Relaxed surfaces of Hg7SnAs4I6 (P213)

Miller indices refer to the conventional cell with roughly a = 13.5 Å. A slab's termination, or an adsorbate's site, needn't be the most stable one. Unless it was free, the lattice is the bulk crystal's, which may come from another functional.

A (111) slab (32 As, 56 Hg, 48 I and 8 Sn atoms), relaxed in r2SCAN+rVV10 with the first 82 atoms held:
144
Lattice="18.6448 0 0 9.3224 16.1468 0 0 0 31.6834" pbc="T T F"
As 0 0 11.523
Hg 6.746 0.302 11.969
Hg 15.01 5.691 11.969
Hg 6.211 10.153 11.969
Hg 9.958 3.051 12.088
Hg 6.986 5.997 12.088
Hg 11.023 7.099 12.088
Hg 2.41 0.398 12.24
Hg 17.095 1.888 12.24
Hg 8.462 13.861 12.24
As 9.322 5.382 12.845
Hg 21.611 6.36 13.116
Hg 13.348 10.398 13.116
Hg 20.976 15.535 13.116
As 4.661 0.432 13.403
As 15.94 3.821 13.403
As 7.366 11.894 13.403
I 16.479 8.906 13.696
I 21.337 9.819 13.696
I 18.118 13.569 13.696
Hg 17.969 4.992 14.231
Hg 23.982 13.065 14.231
Hg 13.984 14.236 14.231
I 8.082 1.835 14.752
I 13.014 6.081 14.752
I 6.871 8.23 14.752
I 12.019 2.165 14.885
I 5.188 4.655 14.885
I 10.76 9.326 14.885
I 16.231 0.275 15.085
I 1.445 1.953 15.085
As 20.002 6.166 15.061
As 13.984 11.889 15.061
I 10.291 13.919 15.085
As 21.949 14.239 15.061
Hg 9.322 5.382 15.335
Hg 4.827 1.602 15.645
Hg 14.844 3.38 15.645
Hg 8.296 11.165 15.645
Hg 19.274 8.444 15.893
Hg 16.32 11.38 15.893
Hg 20.34 12.47 15.893
Sn 23.016 7.906 16.292
Sn 13.984 8.408 16.292
Sn 18.935 15.98 16.292
As 18.645 10.765 16.722
Sn 0 0 16.765
Hg 20.975 4.764 16.932
Hg 12.283 11.747 16.932
Hg 22.677 15.783 16.932
I 16.397 6.915 17.111
I 23.102 10.743 17.111
I 16.435 14.636 17.111
As 9.322 5.382 17.82
As 5.332 2.304 18.039
As 13.984 3.466 18.039
As 8.652 10.377 18.039
I 17.917 3.302 18.099
I 25.472 13.865 18.099
I 12.546 15.126 18.099
Hg 7.237 3.987 18.175
Hg 11.574 4.275 18.175
Hg 9.156 7.886 18.175
I 9.526 1.55 18.693
I 5.902 7.122 18.693
I 12.539 7.475 18.693
As 13.984 1.191 18.843
As 3.362 3.441 18.843
As 10.621 11.514 18.843
I 20.609 7.357 18.96
I 14.712 10.767 18.96
I 20.613 14.17 18.96
As 18.645 10.765 19.134
Hg 5.688 0.309 19.58
Hg 15.533 4.771 19.58
Hg 6.746 11.067 19.58
Hg 16.308 0.615 19.7
Hg 1.701 1.716 19.7
Hg 9.958 13.816 19.7
Hg 17.785 8.478 19.852
Hg 21.055 11.163 19.852
Hg 17.095 12.653 19.852
Hg 18.645 10.765 6.421
I 19.195 8.051 6.728
I 16.02 11.645 6.728
I 20.72 12.598 6.728
Sn 19.39 5.02 9.203
As 18.645 10.765 9.207
Sn 13.298 12.992 9.203
Sn 23.247 14.282 9.203
I 16.778 3.891 9.47
I 25.531 12.584 9.47
I 13.626 15.818 9.47
Hg 16.689 9.617 10.259
Hg 20.617 9.644 10.259
Hg 18.629 13.032 10.259
I 6.956 2.89 10.609
I 12.664 4.579 10.609
I 8.348 8.678 10.609
As 10.702 0.729 11.174
As 4.603 6.514 11.174
I 18.777 7.016 11.235
As 12.663 8.903 11.174
I 15.332 12.524 11.235
I 21.825 12.753 11.235
As 14.882 8.135 11.348
As 22.803 8.821 11.348
As 18.249 15.337 11.348
I 20.629 3.474 11.377
I 11.339 12.691 11.377
I 23.967 16.128 11.377
As 0 0 20.73
Hg 12.259 1.028 20.776
Hg 4.083 5.016 20.776
Hg 11.625 10.103 20.776
As 16.432 6.656 21.012
As 23.31 10.902 21.012
As 16.193 14.736 21.012
I 6.91 2.941 21.48
I 12.643 4.513 21.48
I 8.415 8.692 21.48
Hg 14.402 7.819 22.067
Hg 23.317 8.563 22.067
Hg 18.215 15.911 22.067
Hg 18.2 5.394 22.195
Hg 23.518 13.065 22.195
Hg 14.216 13.835 22.195
I 19.718 8.592 22.747
I 16.227 10.921 22.747
I 19.989 12.78 22.747
I 19.948 3.578 22.939
I 11.769 13.229 22.939
I 24.217 15.487 22.939
As 11.017 0.725 22.968
Hg 10.112 3.083 23.012
Hg 6.936 5.848 23.012
As 4.442 6.243 22.968
Hg 10.919 7.216 23.012
As 12.508 9.179 22.968
As 9.322 5.382 23.677
Sn 18.645 10.765 24.326
Hg 16.452 7.706 24.691
Hg 22.39 10.395 24.691
Hg 17.092 14.193 24.691

A (100) slab (16 As, 28 Hg, 24 I and 4 Sn atoms), relaxed in r2SCAN+rVV10 with the first 34 atoms held:
72
Lattice="13.1838 0 0 0 13.1838 0 0 0 29.1227" pbc="T T F"
I 10.03 9 11.641
Hg 0.478 0.478 11.743
As 12.71 6.118 11.74
I 10.429 2.467 11.977
Hg 4.162 1.213 12.244
As 5.632 7.552 12.225
Hg 6.597 9.892 12.16
As 7.51 12.265 12.184
Hg 0.978 4.162 12.479
As 1.913 1.913 13.178
I 6.217 3.154 13.674
Hg 11.97 7.57 13.695
I 0.712 10.429 13.732
I 9.058 5.88 14.02
I 2.409 6.217 14.419
Sn 3.501 9.683 14.356
Hg 5.697 6.587 14.565
Hg 7.487 13.179 14.557
I 10.775 12.808 14.703
Sn 9.683 3.091 14.766
I 4.125 12.472 15.102
Hg 1.213 0.978 15.427
I 12.472 3.837 15.391
I 6.967 9.746 15.449
As 11.271 8.505 15.945
Hg 12.206 10.754 16.644
As 7.552 0.96 16.898
As 5.674 5.674 16.939
Hg 9.022 7.805 16.879
Hg 6.587 3.3 16.963
I 2.755 9.058 17.145
Hg 12.706 7.07 17.379
As 0.474 12.71 17.383
I 3.154 2.409 17.482
I 5.782 2.618 6.951
Sn 3.104 3.392 7.471
I 2.375 0.482 7.843
I 9.008 0.486 8.071
I 12.717 3.441 8.427
Hg 11.716 0.919 8.759
As 8.523 4.98 9.034
Hg 4.698 12.976 9.193
Hg 7.719 2.764 9.972
I 3.727 4.076 10.223
As 0.92 7.331 10.153
As 12.26 12.139 10.33
Hg 10.582 5.415 10.456
Hg 0.012 9.699 10.478
Hg 7.126 6.172 10.727
I 3.484 10.767 10.742
As 6.289 0.742 10.887
Hg 3.144 7.47 11.427
Hg 9.957 12.168 11.395
Hg 10.04 0.878 17.696
Hg 3.227 5.576 17.728
As 6.895 7.334 18.236
I 9.7 4.175 18.381
Hg 6.058 12.764 18.395
Hg 13.172 3.107 18.645
Hg 2.602 12.007 18.667
As 0.924 5.547 18.793
I 9.457 10.668 18.899
As 12.264 0.739 18.969
Hg 5.465 9.356 19.151
Hg 8.486 6.384 19.929
As 4.661 11.572 20.089
Hg 1.468 7.511 20.364
I 0.467 10.033 20.696
I 4.176 7.078 21.052
I 10.809 7.074 21.279
Sn 10.08 9.984 21.652
I 7.402 9.21 22.171
